Relaxed structures from a DFT study of amorphous Mo80P20; melt-quenched

They can include metastable forms, forms that only their symmetry keeps from distorting, and reference structures, such as a clean host or a free molecule. Many lattices were held, and may come from another functional. Learned potentials proposed many of the starting structures, and made any amorphous part.

A cell of the glass (112 Mo and 28 P atoms), relaxed in PBEsol with its volume free:
140
Lattice="12.7454 0 0 0 12.7454 0 0 0 12.7454" pbc="T T T"
Mo 5.699 9.067 0.024
Mo 0.561 9.546 0.13
Mo 0.9 2.541 0.214
P 1.671 7.472 0.189
Mo 6.24 3.155 0.272
Mo 6.709 5.95 0.383
P 9.801 10.515 0.375
Mo 9.258 6.44 0.699
Mo 10.024 0.172 0.871
Mo 1.357 5.296 0.879
Mo 3.346 3.635 1.029
Mo 4.103 6.703 1.059
Mo 2.894 0.941 1.313
Mo 12.042 7.236 1.27
Mo 4.983 11.575 1.318
Mo 0.47 12.277 1.256
Mo 7.526 0.714 1.529
Mo 11.604 4.516 1.488
Mo 9.727 8.588 1.976
Mo 11.763 1.748 2.096
Mo 9.292 2.826 2.067
P 5.135 4.817 2.138
Mo 2.4 10.681 2.138
Mo 6.915 7.517 2.33
Mo 4.535 8.942 2.333
Mo 7.125 10.125 2.301
Mo 5.173 1.769 2.377
Mo 7.553 4.631 2.436
Mo 12.16 9.806 2.51
Mo 1.892 7.935 2.567
Mo 0.958 3.314 2.791
Mo 9.348 11.165 2.855
Mo 9.994 5.64 3.05
P 11.506 12.145 3.038
P 1.369 0.846 3.162
Mo 2.826 5.098 3.273
P 7.259 2.236 3.699
Mo 0.11 5.977 3.681
Mo 6.786 12.549 3.703
P 5.267 10.7 3.782
Mo 3.735 12.478 3.799
Mo 9.574 0.924 3.932
Mo 3.195 2.491 3.96
Mo 4.631 6.856 3.992
P 8.646 8.888 4.066
Mo 0.943 11.261 4.094
Mo 11.211 3.509 4.191
Mo 11.048 7.856 4.168
Mo 5.619 4.157 4.375
Mo 7.789 6.383 4.481
Mo 3.337 9.491 4.669
Mo 12.042 1.026 4.818
P 2.191 6.948 4.82
Mo 6.341 8.805 4.839
Mo 8.711 3.749 4.881
Mo 0.545 8.801 5.05
Mo 5.216 1.507 5.183
Mo 11.118 10.695 5.179
Mo 1.217 3.495 5.351
Mo 8.521 11.076 5.446
Mo 1.747 0.519 5.611
Mo 10.626 5.867 5.884
Mo 7.863 1.187 6.011
Mo 6.089 11.582 5.989
Mo 3.307 5.022 6.18
Mo 5.985 6.1 6.314
P 4.541 8.039 6.251
Mo 0.576 6.04 6.449
Mo 9.002 8.22 6.362
P 2.052 10.549 6.415
P 12.009 4.005 6.569
P 11.407 8.457 6.585
P 5.181 3.474 6.687
P 8.347 5.442 6.655
Mo 3.861 12.196 6.735
Mo 10.137 0.291 6.796
P 12.393 12.046 6.754
Mo 3.058 2.044 7.053
Mo 9.852 3.179 7.085
Mo 2.31 8.081 7.138
Mo 12.72 1.735 7.437
Mo 6.417 9.243 7.378
Mo 5.805 1.223 7.836
Mo 10.342 10.515 7.77
Mo 0.299 9.801 7.953
Mo 7.983 11.592 8.045
Mo 1.323 3.835 8.081
Mo 7.113 3.866 8.106
Mo 1.649 12.387 8.245
Mo 7.208 6.846 8.529
P 5.574 11.494 8.52
P 0.368 7.206 8.564
Mo 4.519 7.515 8.586
P 8.557 9.032 8.593
Mo 3.538 10.2 8.576
Mo 8.318 1.478 8.684
Mo 9.532 5.679 8.717
P 10.741 1.499 8.823
Mo 11.924 5.063 8.934
Mo 2.424 5.88 8.855
Mo 4.103 3.459 8.969
Mo 10.888 7.981 9.116
P 5.449 5.343 9.309
Mo 11.939 12.064 9.317
P 1.983 1.918 9.412
Mo 4.005 0.427 9.59
Mo 9.498 3.356 10.027
Mo 1.948 8.457 10.014
Mo 6.681 9.624 10.074
Mo 6.179 2.503 10.296
Mo 12.399 2.474 10.258
P 12.362 9.58 10.299
Mo 6.996 12.56 10.278
Mo 9.373 10.464 10.438
Mo 1.814 10.934 10.521
Mo 8.643 7.506 10.597
P 4.283 8.883 10.575
Mo 7.55 4.871 10.711
Mo 9.811 0.298 10.753
Mo 1.962 4.147 10.901
Mo 5.913 7.105 11.045
Mo 0.179 6.783 11.078
Mo 4.767 11.187 11.165
Mo 1.434 0.506 11.307
Mo 3.201 6.58 11.272
Mo 10.452 5.623 11.35
Mo 3.558 2.261 11.548
Mo 4.74 4.648 11.564
P 12.495 4.451 11.779
Mo 11.705 11.287 11.845
Mo 8.15 1.744 11.974
Mo 10.831 8.485 11.953
P 11.984 0.86 12.247
Mo 5.384 0.731 12.322
Mo 10.708 2.819 12.41
Mo 7.536 11.485 12.549
Mo 8.071 8.792 12.628
P 8.654 4.128 12.738
Mo 3.178 9.322 12.695
P 2.82 11.739 12.658

A cell of the glass (112 Mo and 28 P atoms), relaxed in PBEsol with its volume free:
140
Lattice="12.7588 0 0 0 12.7588 0 0 0 12.7588" pbc="T T T"
Mo 1.689 0.343 0.13
Mo 4.18 11.915 0.114
Mo 11.281 5.651 0.409
Mo 6.201 1 0.472
Mo 6.853 8.482 0.459
Mo 7.675 3.029 0.631
Mo 2.495 6.838 0.578
Mo 11.724 8.79 0.695
Mo 11.893 0.867 0.796
P 1.385 2.476 0.953
Mo 9.024 6.716 0.976
Mo 9.219 0.559 1.145
Mo 6.644 5.688 1.219
P 9.595 4.267 1.336
P 8.995 9.046 1.499
Mo 7.654 11.115 1.633
P 4.228 5.52 1.722
Mo 1.599 9.008 1.748
P 5.302 10.237 1.68
Mo 3.692 1.475 1.782
Mo 0.229 11.323 1.776
Mo 12.184 3.447 1.941
Mo 0.238 6.469 1.952
Mo 10.459 10.958 1.985
Mo 4.876 7.869 2.232
Mo 2.769 11.642 2.306
Mo 5.402 3.421 2.399
Mo 2.251 4.3 2.377
Mo 9.869 2.329 2.787
Mo 5.461 12.396 2.766
Mo 10.68 7.876 2.894
Mo 1.26 1.178 3.066
Mo 7.917 4.713 3.067
Mo 7.353 1.827 3.197
Mo 7.507 7.587 3.203
Mo 11.46 0.227 3.32
Mo 10.642 5.234 3.334
Mo 2.484 6.986 3.374
P 0.268 4.854 3.731
Mo 3.706 9.861 3.829
Mo 8.442 12.45 3.765
Mo 8.861 9.608 4.036
Mo 11.922 9.853 3.99
Mo 6.42 10.106 4.021
P 5.197 1.575 4.211
Mo 3.272 2.825 4.193
Mo 4.386 5.514 4.171
P 1.442 8.912 4.491
Mo 1.159 11.342 4.487
Mo 11.974 2.879 4.805
Mo 12.556 7.092 4.754
Mo 3.359 12.713 4.833
P 6.787 6.061 4.872
P 10.28 11.353 4.905
Mo 9.123 3.63 4.985
Mo 5.03 8.01 5.041
Mo 6.226 3.695 5.146
Mo 9.461 6.763 5.058
P 0.018 0.573 5.335
Mo 1.722 4.841 5.498
Mo 6.188 12.557 5.488
Mo 10.198 0.956 5.639
Mo 11.436 5.012 6.032
Mo 1.646 2.218 6.062
P 3.98 4.056 6.101
Mo 2.714 7.389 6.064
Mo 7.409 8.152 6.123
Mo 7.722 1.697 6.28
Mo 2.971 9.994 6.32
Mo 10.065 9.294 6.456
Mo 5.564 10.475 6.515
Mo 0.258 9.172 6.712
Mo 8.424 11.468 6.661
Mo 4.335 1.747 6.754
Mo 8.096 5.22 6.8
Mo 5.266 5.938 6.925
P 11.298 7.318 6.978
Mo 1.387 12.244 7.017
Mo 11.48 11.444 7.057
Mo 10.022 3.159 7.297
Mo 0.746 6.236 7.459
Mo 12.065 1.439 7.566
Mo 5.941 3.457 7.89
Mo 4.12 12.312 7.928
Mo 4.878 8.409 7.972
Mo 0.091 3.759 8.146
Mo 2.907 4.102 8.147
Mo 7.61 9.531 8.182
P 3.331 6.437 8.316
Mo 9.545 0.387 8.449
Mo 6.523 0.574 8.373
Mo 9.231 7.471 8.475
Mo 1.882 1.476 8.575
P 6.861 6.843 8.552
P 2.411 10.794 8.59
P 8.074 2.382 8.659
Mo 10.665 5.44 8.66
Mo 2.045 8.491 8.653
Mo 10.241 10.308 9.095
P 5.719 10.791 9.055
Mo 0.196 10.475 9.231
Mo 8.062 4.652 9.304
Mo 12.195 7.769 9.288
P 11.913 12.648 9.401
Mo 4.034 2.154 9.593
Mo 10.484 2.695 9.753
Mo 5.217 5.277 9.814
Mo 7.975 11.495 9.871
Mo 1.44 5.977 9.95
P 1.537 3.443 10.154
Mo 3.8 10.258 10.448
Mo 3.56 7.543 10.537
Mo 5.963 8.545 10.453
P 8.457 8.999 10.516
Mo 2.385 12.515 10.46
Mo 6.222 2.61 10.601
Mo 5.36 12.708 10.629
Mo 11.953 4.781 10.669
Mo 12.735 1.717 10.883
Mo 8.337 1.504 10.985
P 11.603 9.39 11.029
Mo 7.705 6.748 11.097
Mo 10.263 7.35 11.187
Mo 10.342 0.031 11.264
Mo 1.255 8.817 11.415
Mo 9.304 4.669 11.541
P 3.201 5.24 11.495
P 6.748 4.656 11.715
Mo 12.501 11.487 11.79
P 3.83 1.443 11.98
Mo 6.272 10.619 11.975
P 0.235 6.84 12.075
Mo 9.56 10.337 12.142
P 7.958 12.252 12.192
Mo 5.102 6.609 12.3
Mo 10.641 2.708 12.494
Mo 1.067 4.441 12.484
Mo 4.658 3.668 12.613
Mo 3.931 9.096 12.747
P 1.987 10.695 12.701

A cell of the glass (112 Mo and 28 P atoms), relaxed in PBEsol with its volume free:
140
Lattice="12.7414 0 0 0 12.7414 0 0 0 12.7414" pbc="T T T"
Mo 11.399 2.038 0.143
P 5.534 4.428 0.064
Mo 9.815 12.118 0.149
Mo 1.69 6.651 0.268
P 4.815 0.603 0.398
P 11.738 5.732 0.406
Mo 7.293 0.568 0.599
Mo 0.67 10.335 0.974
Mo 3.051 4.324 1.12
Mo 7.516 6.274 1.13
Mo 12.206 7.896 1.225
Mo 5.776 8.541 1.26
Mo 0.882 2.184 1.414
Mo 9.975 4.371 1.423
Mo 7.546 3.456 1.537
P 3.596 7.467 1.513
Mo 10.302 9.758 1.456
P 1.53 12.557 1.597
Mo 7.606 10.912 1.781
Mo 9.533 1.468 1.909
Mo 5.235 2.525 1.924
P 8.108 8.518 1.903
Mo 11.806 12.451 1.952
Mo 0.338 4.921 2.125
Mo 5.222 5.66 2.199
Mo 3.732 10.297 2.165
Mo 5.526 12.468 2.536
P 11.534 2.687 2.722
Mo 1.676 8.724 2.764
Mo 3.119 1.246 2.939
Mo 9.922 7.165 2.858
Mo 2.437 6.039 3.095
P 8.457 5.278 3.189
P 1.684 3.335 3.318
Mo 9.623 11.857 3.309
Mo 7.44 1.39 3.391
Mo 11.713 9.61 3.484
Mo 1.419 11.271 3.677
Mo 3.918 3.839 3.829
Mo 4.215 7.963 3.849
Mo 0.593 1.046 3.881
Mo 11.037 4.941 3.942
Mo 12.57 7.101 3.914
Mo 6.882 7.205 3.943
Mo 5.868 9.824 3.868
P 3.832 11.84 3.972
Mo 9.195 3.124 4.116
Mo 6.554 4.116 4.122
Mo 8.81 9.441 4.05
P 7.319 11.732 4.085
P 11.91 11.761 4.377
Mo 10.737 1.1 4.632
Mo 5.278 1.64 4.849
P 4.92 5.893 4.772
Mo 1.18 5.023 5.053
P 1.872 7.746 5.114
Mo 3.136 9.872 5.281
Mo 10.546 7.893 5.398
Mo 2.346 2.447 5.5
Mo 12.521 2.839 5.646
Mo 8.847 5.736 5.612
Mo 8.392 0.444 5.717
Mo 2.731 12.725 5.844
Mo 0.356 9.688 5.92
Mo 5.394 11.825 5.866
P 7.96 8.016 6.057
Mo 10.457 10.996 6.088
Mo 7.263 3.057 6.233
P 11.541 5.523 6.172
Mo 7.68 10.503 6.151
Mo 5.509 8.675 6.403
Mo 0.173 12.473 6.433
Mo 4.385 4.037 6.462
Mo 10.175 3.571 6.633
Mo 3.375 6.576 6.618
Mo 6.371 6.012 6.736
P 4.156 1.718 6.992
Mo 0.4 7.055 6.967
Mo 1.771 4.337 7.443
P 11.338 8.868 7.426
P 4.053 10.354 7.478
Mo 6.397 0.703 7.74
Mo 11.041 0.925 7.66
P 8.753 1.778 7.702
Mo 2.515 8.592 7.838
Mo 1.486 1.45 7.899
P 12.34 3.03 7.971
Mo 10.335 6.709 8.009
Mo 9.001 9.476 8.007
Mo 1.695 11.081 8.094
P 5.962 3.93 8.234
Mo 8.279 4.659 8.21
Mo 6.242 10.799 8.28
Mo 8.758 12.111 8.337
Mo 3.968 12.571 8.327
Mo 7.559 7.375 8.564
Mo 11.443 10.921 8.67
Mo 11.992 5.041 9.101
Mo 4.021 5.44 9.092
Mo 5.121 7.772 9.093
Mo 1.427 6.222 9.235
Mo 0.046 8.612 9.329
Mo 4.373 2.48 9.379
Mo 9.953 3.052 9.41
P 0.145 12.616 9.398
Mo 7.357 2.301 9.585
Mo 2.047 3.39 9.851
Mo 3.927 10.436 10.072
Mo 12.294 2.155 10.201
Mo 9.283 5.87 10.158
Mo 9.738 8.406 10.249
Mo 7.089 9.788 10.217
Mo 2.338 0.486 10.274
Mo 6.307 5.09 10.334
Mo 2.809 7.96 10.415
P 9.467 10.824 10.364
Mo 10.582 0.236 10.458
Mo 5.119 0.195 10.69
Mo 1.294 10.602 10.679
Mo 7.674 12.492 10.874
Mo 11.975 6.896 11.053
P 2.797 5.25 11.266
Mo 7.213 7.315 11.418
Mo 10.826 4.231 11.534
P 5.216 8.812 11.471
P 1.22 1.882 11.848
Mo 9.067 2.052 11.823
Mo 6.222 2.364 11.819
Mo 11.383 9.973 11.77
P 0.746 8.596 11.879
Mo 0.713 4.248 12.048
Mo 8.197 4.534 11.964
Mo 0.004 12.546 12.086
Mo 3.474 2.396 12.245
Mo 4.579 6.554 12.155
Mo 8.379 9.715 12.351
Mo 2.919 11.978 12.482
Mo 5.615 10.968 12.609
Mo 9.752 7.232 12.736
Mo 3.079 9.289 12.675

A cell of the glass (112 Mo and 28 P atoms), relaxed in PBEsol with its volume free:
140
Lattice="12.7424 0 0 0 12.7424 0 0 0 12.7424" pbc="T T T"
Mo 9.72 7.287 0.022
Mo 11.382 2.03 0.137
P 5.684 4.576 0.057
Mo 1.69 6.624 0.137
Mo 9.798 12.13 0.132
P 4.76 0.679 0.412
P 11.661 5.73 0.443
Mo 7.225 0.55 0.501
Mo 0.619 10.348 0.982
Mo 3.027 4.33 1.112
Mo 7.549 6.234 1.199
Mo 12.21 7.881 1.232
Mo 5.801 8.538 1.234
Mo 0.871 2.187 1.416
Mo 9.982 4.282 1.429
Mo 7.554 3.421 1.539
P 3.563 7.499 1.481
Mo 10.3 9.78 1.47
P 1.493 12.57 1.604
Mo 7.623 10.979 1.826
Mo 9.487 1.397 1.901
Mo 5.217 2.578 1.908
P 8.122 8.525 1.889
Mo 11.793 12.452 1.981
Mo 0.344 4.92 2.087
Mo 5.177 5.706 2.187
Mo 3.779 10.224 2.185
Mo 5.478 12.463 2.509
P 11.512 2.612 2.698
Mo 1.642 8.739 2.785
Mo 3.111 1.282 2.916
Mo 9.948 7.138 2.868
Mo 2.366 6.055 3.031
P 8.511 5.238 3.206
Mo 7.386 1.35 3.334
P 1.643 3.33 3.346
Mo 9.62 11.841 3.383
Mo 11.691 9.607 3.478
Mo 1.431 11.266 3.66
Mo 3.886 3.892 3.824
Mo 4.23 7.927 3.831
Mo 0.602 1.038 3.902
Mo 11.056 4.84 3.94
Mo 12.522 7.064 3.931
Mo 6.924 7.194 3.934
Mo 5.893 9.799 3.864
Mo 8.835 9.41 4.047
P 3.803 11.832 3.957
Mo 9.157 3.058 4.114
Mo 6.564 4.106 4.1
P 7.278 11.75 4.116
P 11.935 11.75 4.398
Mo 10.764 1.098 4.653
Mo 5.267 1.657 4.836
P 5.008 5.892 4.778
Mo 1.183 5.033 5.054
P 1.878 7.663 5.077
Mo 3.164 9.822 5.26
Mo 2.39 2.454 5.506
Mo 10.56 7.885 5.451
Mo 8.893 5.707 5.594
Mo 8.392 0.46 5.718
Mo 12.579 2.817 5.663
Mo 0.427 9.576 5.708
Mo 5.398 11.825 5.849
Mo 2.735 12.715 5.844
P 8.01 7.984 6.073
Mo 7.712 10.471 6.126
Mo 10.503 10.99 6.128
Mo 7.251 3.049 6.244
P 11.535 5.506 6.18
Mo 5.54 8.672 6.391
Mo 4.402 4.048 6.463
Mo 3.442 6.576 6.549
Mo 0.206 12.369 6.481
Mo 10.186 3.497 6.587
Mo 6.44 6.022 6.764
P 4.18 1.713 6.996
Mo 0.437 7.006 7.021
P 11.481 8.944 7.399
Mo 1.783 4.4 7.458
P 4.032 10.333 7.454
Mo 11.058 0.907 7.671
P 8.747 1.748 7.738
Mo 6.397 0.698 7.758
Mo 2.539 8.488 7.813
Mo 1.537 1.454 7.88
P 12.388 3.045 7.971
Mo 10.381 6.762 8.043
Mo 9.074 9.439 7.984
Mo 1.71 11.026 8.117
Mo 8.289 4.668 8.186
Mo 6.244 10.774 8.225
P 5.942 3.976 8.253
Mo 8.767 12.062 8.286
Mo 3.971 12.553 8.325
Mo 7.568 7.424 8.596
Mo 11.403 10.897 8.824
Mo 12.009 5.06 9.107
Mo 3.968 5.501 9.058
Mo 5.148 7.822 9.104
P 0.149 12.619 9.327
Mo 4.36 2.486 9.354
Mo 9.967 3.095 9.37
Mo 0.059 8.585 9.385
Mo 7.338 2.383 9.592
Mo 1.367 6.223 9.609
Mo 1.98 3.367 9.787
Mo 9.282 5.894 10.135
Mo 3.963 10.49 10.085
Mo 12.276 2.134 10.182
Mo 7.109 9.829 10.205
Mo 2.32 0.481 10.281
Mo 6.307 5.18 10.313
Mo 9.72 8.435 10.29
Mo 10.526 0.288 10.446
Mo 2.836 8.098 10.374
P 9.439 10.858 10.4
Mo 5.109 0.256 10.726
Mo 1.268 10.638 10.723
Mo 7.655 12.538 10.785
Mo 11.924 6.901 11.107
P 2.941 4.98 11.338
Mo 10.811 4.229 11.529
Mo 7.206 7.339 11.463
P 5.244 8.852 11.481
P 1.168 1.875 11.843
Mo 9.048 2.077 11.795
Mo 6.188 2.44 11.825
Mo 11.36 9.956 11.805
P 0.742 8.608 11.896
Mo 0.673 4.267 12.01
Mo 8.2 4.567 11.961
Mo 4.511 6.606 12.104
Mo 12.704 12.539 12.065
Mo 3.393 2.446 12.207
Mo 8.329 9.766 12.386
Mo 2.908 12.001 12.524
Mo 5.581 11.005 12.615
Mo 3.066 9.321 12.677
